Relaxed structures: Cs2CaCl2I2

In Cs2CaCl2I2, one I atom in 10 was replaced by Se, Br or Te. All runs used one cell of 35 atoms, in which the atoms and the lattice relaxed.

Cs2CaCl2I2 (I4/mmm), relaxed in r2SCAN+D3(BJ) (our DFT code):
{"group": "I4/mmm", "cell": {"a": 5.446, "c": 18.938}, "sites": [["Ca", "2a", 0, 0, 0], ["Cl", "4c", 0, 0.5, 0], ["Cs", "4e", 0, 0, 0.3679], ["I", "4e", 0, 0, 0.1649]]}

Cs2CaCl2I2 (I4/mmm), relaxed in LC-ωPBE (our DFT code):
{"group": "I4/mmm", "cell": {"a": 5.482, "c": 19.222}, "sites": [["Ca", "2a", 0, 0, 0], ["Cl", "4c", 0, 0.5, 0], ["Cs", "4e", 0, 0, 0.367], ["I", "4e", 0, 0, 0.1627]]}

Se substituting for I in Cs2CaCl2I2 (I4/mmm), 1 in 10, spin-polarized, relaxed in r2SCAN (our DFT code):
{"group": "I4", "cell": {"a": 12.252, "c": 19.085}, "sites": [["Ca", "2a", 0, 0, 0.8032], ["Ca", "8c", 0.0993, 0.2997, 0.3002], ["Cl", "4b", 0, 0.5, 0.3001], ["Cl", "8c", 0.1001, 0.7993, 0.8011], ["Cl", "8c", 0.1003, 0.8002, 0.2999], ["Cs", "2a", 0, 0, 0.1612], ["Cs", "2a", 0, 0, 0.4324], ["Cs", "8c", 0.0995, 0.2969, 0.9323], ["Cs", "8c", 0.0998, 0.2992, 0.6685], ["I", "2a", 0, 0, 0.6372], ["I", "8c", 0.0987, 0.3008, 0.4643], ["I", "8c", 0.1, 0.3003, 0.1358], ["Se", "2a", 0, 0, 0.9573]]}

Se substituting for I in Cs2CaCl2I2 (I4/mmm), 1 in 10, spin-polarized, relaxed in PBEsol (our DFT code):
{"group": "I4", "cell": {"a": 12.08, "c": 18.747}, "sites": [["Ca", "2a", 0, 0, 0.8033], ["Ca", "8c", 0.0992, 0.2997, 0.3002], ["Cl", "4b", 0, 0.5, 0.3], ["Cl", "8c", 0.1001, 0.7993, 0.8012], ["Cl", "8c", 0.1004, 0.8002, 0.2999], ["Cs", "2a", 0, 0, 0.1605], ["Cs", "2a", 0, 0, 0.4326], ["Cs", "8c", 0.0995, 0.2967, 0.9325], ["Cs", "8c", 0.0998, 0.2992, 0.6684], ["I", "2a", 0, 0, 0.6366], ["I", "8c", 0.0984, 0.301, 0.4651], ["I", "8c", 0.1001, 0.3005, 0.135], ["Se", "2a", 0, 0, 0.9583]]}

Se substituting for I in Cs2CaCl2I2 (I4/mmm), 1 in 10, spin-polarized, relaxed in r2SCAN+D3(BJ) (our DFT code):
{"group": "I4", "cell": {"a": 12.167, "c": 18.876}, "sites": [["Ca", "2a", 0, 0, 0.8032], ["Ca", "8c", 0.0993, 0.2998, 0.3002], ["Cl", "4b", 0, 0.5, 0.3002], ["Cl", "8c", 0.1001, 0.7994, 0.801], ["Cl", "8c", 0.1003, 0.8003, 0.2998], ["Cs", "2a", 0, 0, 0.1614], ["Cs", "2a", 0, 0, 0.4325], ["Cs", "8c", 0.0995, 0.2967, 0.9323], ["Cs", "8c", 0.0999, 0.2992, 0.6686], ["I", "2a", 0, 0, 0.636], ["I", "8c", 0.0986, 0.3009, 0.4655], ["I", "8c", 0.1, 0.3006, 0.1346], ["Se", "2a", 0, 0, 0.9588]]}

Br substituting for I in Cs2CaCl2I2 (I4/mmm), 1 in 10, relaxed in r2SCAN (our DFT code):
{"group": "I4", "cell": {"a": 12.246, "c": 19.084}, "sites": [["Br", "2a", 0, 0, 0.9539], ["Ca", "2a", 0, 0, 0.8032], ["Ca", "8c", 0.0992, 0.2998, 0.3004], ["Cl", "4b", 0, 0.5, 0.3001], ["Cl", "8c", 0.1001, 0.7995, 0.8009], ["Cl", "8c", 0.1004, 0.8004, 0.2998], ["Cs", "2a", 0, 0, 0.1613], ["Cs", "2a", 0, 0, 0.4326], ["Cs", "8c", 0.0988, 0.2947, 0.9327], ["Cs", "8c", 0.0996, 0.2994, 0.6685], ["I", "2a", 0, 0, 0.6378], ["I", "8c", 0.0982, 0.3009, 0.4645], ["I", "8c", 0.0999, 0.3, 0.136]]}

Br substituting for I in Cs2CaCl2I2 (I4/mmm), 1 in 10, relaxed in PBEsol (our DFT code):
{"group": "I4", "cell": {"a": 12.075, "c": 18.758}, "sites": [["Br", "2a", 0, 0, 0.955], ["Ca", "2a", 0, 0, 0.8034], ["Ca", "8c", 0.0992, 0.2998, 0.3004], ["Cl", "4b", 0, 0.5, 0.3], ["Cl", "8c", 0.1, 0.7995, 0.8008], ["Cl", "8c", 0.1004, 0.8003, 0.2998], ["Cs", "2a", 0, 0, 0.1608], ["Cs", "2a", 0, 0, 0.4329], ["Cs", "8c", 0.0989, 0.295, 0.9327], ["Cs", "8c", 0.0997, 0.2994, 0.6684], ["I", "2a", 0, 0, 0.6373], ["I", "8c", 0.0983, 0.3009, 0.4652], ["I", "8c", 0.0999, 0.3, 0.1353]]}

Br substituting for I in Cs2CaCl2I2 (I4/mmm), 1 in 10, relaxed in r2SCAN+D3(BJ) (our DFT code):
{"group": "I4", "cell": {"a": 12.161, "c": 18.867}, "sites": [["Br", "2a", 0, 0, 0.3557], ["Ca", "2a", 0, 0, 0.2034], ["Ca", "8c", 0.0991, 0.2997, 0.7005], ["Cl", "4b", 0, 0.5, 0.2002], ["Cl", "8c", 0.1, 0.7995, 0.2009], ["Cl", "8c", 0.1003, 0.8005, 0.6997], ["Cs", "2a", 0, 0, 0.5599], ["Cs", "2a", 0, 0, 0.8327], ["Cs", "8c", 0.0989, 0.2948, 0.3326], ["Cs", "8c", 0.0997, 0.2994, 0.0686], ["I", "2a", 0, 0, 0.0366], ["I", "8c", 0.0981, 0.3008, 0.8658], ["I", "8c", 0.0999, 0.3002, 0.5347]]}

Br substituting for I in Cs2CaCl2I2 (I4/mmm), 1 in 10, relaxed in LC-ωPBE (our DFT code):
{"group": "I4", "cell": {"a": 12.241, "c": 19.155}, "sites": [["Br", "2a", 0, 0, 0.9528], ["Ca", "2a", 0, 0, 0.8031], ["Ca", "8c", 0.0992, 0.2998, 0.3004], ["Cl", "4b", 0, 0.5, 0.2998], ["Cl", "8c", 0.1, 0.7995, 0.8008], ["Cl", "8c", 0.1004, 0.8003, 0.3], ["Cs", "2a", 0, 0, 0.1617], ["Cs", "2a", 0, 0, 0.4336], ["Cs", "8c", 0.0989, 0.2948, 0.9334], ["Cs", "8c", 0.0995, 0.2995, 0.6677], ["I", "2a", 0, 0, 0.6388], ["I", "8c", 0.0984, 0.3009, 0.4634], ["I", "8c", 0.0998, 0.2997, 0.1369]]}

Br substituting for I in Cs2CaCl2I2 (I4/mmm), 1 in 10, relaxed in HSE06 (VASP):
{"group": "I4", "cell": {"a": 12.294, "c": 19.275}, "sites": [["Br", "2a", 0, 0, 0.9529], ["Ca", "2a", 0, 0, 0.8033], ["Ca", "8c", 0.0992, 0.2998, 0.3004], ["Cl", "4b", 0, 0.5, 0.2996], ["Cl", "8c", 0.1, 0.7994, 0.8009], ["Cl", "8c", 0.1004, 0.8002, 0.3], ["Cs", "2a", 0, 0, 0.1604], ["Cs", "2a", 0, 0, 0.4343], ["Cs", "8c", 0.0988, 0.2946, 0.9341], ["Cs", "8c", 0.0994, 0.2995, 0.667], ["I", "2a", 0, 0, 0.639], ["I", "8c", 0.0984, 0.301, 0.4633], ["I", "8c", 0.0999, 0.2993, 0.137]]}

Te substituting for I in Cs2CaCl2I2 (I4/mmm), 1 in 10, spin-polarized, relaxed in r2SCAN (our DFT code) (doubtful):
{"group": "I4", "cell": {"a": 12.271, "c": 19.167}, "sites": [["Ca", "2a", 0, 0, 0.8005], ["Ca", "8c", 0.1001, 0.3, 0.2997], ["Cl", "4b", 0, 0.5, 0.2998], ["Cl", "8c", 0.1, 0.7998, 0.3002], ["Cl", "8c", 0.1001, 0.7997, 0.7999], ["Cs", "2a", 0, 0, 0.1697], ["Cs", "2a", 0, 0, 0.4323], ["Cs", "8c", 0.1, 0.2998, 0.6677], ["Cs", "8c", 0.1005, 0.3017, 0.9317], ["I", "2a", 0, 0, 0.6361], ["I", "8c", 0.0999, 0.3, 0.1362], ["I", "8c", 0.1006, 0.3003, 0.4634], ["Te", "2a", 0, 0, 0.9663]]}

Te substituting for I in Cs2CaCl2I2 (I4/mmm), 1 in 10, spin-polarized, relaxed in PBEsol (our DFT code):
{"group": "I4", "cell": {"a": 12.095, "c": 18.828}, "sites": [["Ca", "2a", 0, 0, 0.8005], ["Ca", "8c", 0.1, 0.3, 0.2997], ["Cl", "4b", 0, 0.5, 0.2997], ["Cl", "8c", 0.1, 0.7996, 0.7999], ["Cl", "8c", 0.1001, 0.7997, 0.3004], ["Cs", "2a", 0, 0, 0.1695], ["Cs", "2a", 0, 0, 0.4326], ["Cs", "8c", 0.1, 0.2998, 0.6675], ["Cs", "8c", 0.1006, 0.3014, 0.9318], ["I", "2a", 0, 0, 0.6353], ["I", "8c", 0.0999, 0.2997, 0.1353], ["I", "8c", 0.1004, 0.3006, 0.4642], ["Te", "2a", 0, 0, 0.9671]]}

Te substituting for I in Cs2CaCl2I2 (I4/mmm), 1 in 10, spin-polarized, relaxed in r2SCAN+D3(BJ) (our DFT code):
{"group": "I4", "cell": {"a": 12.185, "c": 18.95}, "sites": [["Ca", "2a", 0, 0, 0.2004], ["Ca", "8c", 0.1001, 0.3, 0.6997], ["Cl", "4b", 0, 0.5, 0.1998], ["Cl", "8c", 0.1001, 0.7997, 0.7003], ["Cl", "8c", 0.1001, 0.7996, 0.1998], ["Cs", "2a", 0, 0, 0.5701], ["Cs", "2a", 0, 0, 0.8324], ["Cs", "8c", 0.1, 0.2998, 0.0677], ["Cs", "8c", 0.1005, 0.3015, 0.3316], ["I", "2a", 0, 0, 0.0348], ["I", "8c", 0.0999, 0.2999, 0.5349], ["I", "8c", 0.1005, 0.3004, 0.8647], ["Te", "2a", 0, 0, 0.3675]]}
